Relaxed crystal structures

Na10Be4Si4O17 (P-43m), relaxed in r2SCAN:
{"group": "P-43m", "cell": {"a": 7.254}, "sites": [["Na", "3c", 0, 0.5, 0.5], ["Na", "3d", 0.5, 0, 0], ["Na", "4e", 0.3402, 0.3402, 0.3402], ["Be", "4e", 0.1331, 0.1331, 0.1331], ["Si", "4e", 0.7794, 0.7794, 0.7794], ["O", "1a", 0, 0, 0], ["O", "4e", 0.6527, 0.6527, 0.6527], ["O", "12i", 0.2612, 0.2612, 0.0001]]}

Li2BeSiO4 (Pc), relaxed in r2SCAN:
{"group": "Pn", "cell": {"a": 6.074, "b": 4.933, "c": 4.691, "beta": 90}, "sites": [["Li", "2a", 0.75, 0.3352, 0.98], ["Li", "2a", 0.4977, 0.8242, 0.9801], ["Be", "2a", 0.2488, 0.3208, -0.0094], ["Si", "2a", -0.0001, 0.8208, -0.0092], ["O", "2a", 0.2159, 0.6422, 0.8995], ["O", "2a", 0.0303, 0.139, 0.9001], ["O", "2a", 0.4695, 0.1993, 0.8366], ["O", "2a", 0.7803, 0.6995, 0.8376]]}

Li2BeGeO4 (Pc), relaxed in r2SCAN:
{"group": "Pn", "cell": {"a": 6.167, "b": 5.056, "c": 4.784, "beta": 89.81}, "sites": [["Li", "2a", 0.75, 0.3401, 0.985], ["Li", "2a", 0.4984, 0.8196, 0.9868], ["Be", "2a", 0.2498, 0.323, 0.9947], ["Ge", "2a", 0.0014, 0.8239, 0.9938], ["O", "2a", 0.2294, 0.6355, 0.8959], ["O", "2a", 0.03, 0.1576, 0.8963], ["O", "2a", 0.4714, 0.1931, 0.8601], ["O", "2a", 0.7687, 0.6934, 0.8364]]}

BeMoO4 (I-4), relaxed in r2SCAN:
{"group": "I-4", "cell": {"a": 5.432, "c": 7.778}, "sites": [["Mo", "2a", 0, 0, 0], ["Be", "2c", 0, 0.5, 0.25], ["O", "8g", 0.0436, 0.2608, 0.1302]]}

CsBeNbO4 (F-43m), relaxed in r2SCAN:
{"group": "F-43m", "cell": {"a": 8.02}, "sites": [["Cs", "4a", 0, 0, 0], ["Be", "4c", 0.25, 0.25, 0.25], ["Nb", "4b", 0.5, 0.5, 0.5], ["O", "16e", 0.3674, 0.3674, 0.3674]]}

Na2BeTiO4 (I-4), relaxed in r2SCAN:
{"group": "I-4", "cell": {"a": 4.977, "c": 7.602}, "sites": [["Ti", "2a", 0, 0, 0], ["Na", "2b", 0, 0, 0.5], ["Be", "2c", 0, 0.5, 0.25], ["Na", "2d", 0, 0.5, 0.75], ["O", "8g", 0.1511, 0.2646, 0.1317]]}

Na2BeTiO4 (Pc), relaxed in r2SCAN:
{"group": "Pn", "cell": {"a": 6.975, "b": 5.334, "c": 5.127, "beta": 89.85}, "sites": [["Na", "2a", 0.75, 0.3267, 0], ["Na", "2a", 0.4953, 0.8018, 0.002], ["Be", "2a", 0.2471, 0.3107, 0.021], ["Ti", "2a", -0.0009, 0.813, 0.0192], ["O", "2a", 0.2046, 0.6108, 0.9524], ["O", "2a", 0.0546, 0.1408, 0.9491], ["O", "2a", 0.4418, 0.2168, 0.863], ["O", "2a", 0.7903, 0.7196, 0.8355]]}

K2BeTiO4 (I-4), relaxed in r2SCAN:
{"group": "I-4", "cell": {"a": 5.415, "c": 7.659}, "sites": [["Ti", "2a", 0, 0, 0], ["K", "2b", 0, 0, 0.5], ["Be", "2c", 0, 0.5, 0.25], ["K", "2d", 0, 0.5, 0.75], ["O", "8g", 0.0928, 0.2627, 0.1312]]}

Cs2BeTiO4 (F-43m), relaxed in r2SCAN:
{"group": "F-43m", "cell": {"a": 8.051}, "sites": [["Ti", "4a", 0, 0, 0], ["Cs", "4b", 0.5, 0.5, 0.5], ["Be", "4c", 0.25, 0.25, 0.25], ["Cs", "4d", 0.75, 0.75, 0.75], ["O", "16e", 0.1305, 0.1305, 0.1305]]}

K2TiO3 (Cmc21), relaxed in r2SCAN:
{"group": "Cmc2_1", "cell": {"a": 11.757, "b": 6.943, "c": 5.597}, "sites": [["K", "8b", 0.161, 0.335, 0], ["Ti", "4a", 0, 0.1506, 0.5326], ["O", "8b", 0.1247, 0.2877, 0.4813], ["O", "4a", 0, 0.081, 0.8569]]}

Cs2BeTiO4 (Pnma), relaxed in r2SCAN:
{"group": "Pnma", "cell": {"a": 12.446, "b": 5.821, "c": 8.043}, "sites": [["Cs", "4c", 0.4169, 0.75, 0.9132], ["Cs", "4c", 0.0929, 0.75, 0.0375], ["Ti", "4c", 0.2164, 0.25, 0.8418], ["Be", "4c", 0.2874, 0.25, 0.125], ["O", "4c", 0.3487, 0.25, 0.934], ["O", "4c", 0.1547, 0.25, 0.0453], ["O", "8d", 0.1893, 0.5149, 0.7268]]}

Cs2BeTiO4 (Imm2), relaxed in r2SCAN:
{"group": "Imm2", "cell": {"a": 6.126, "b": 11.16, "c": 4.716}, "sites": [["Cs", "4d", 0, 0.3292, 0], ["Ti", "2a", 0, 0, 0.1245], ["Be", "2a", 0, 0, 0.6266], ["O", "4c", 0.2092, 0, 0.8539], ["O", "4d", 0, 0.1155, 0.3984]]}
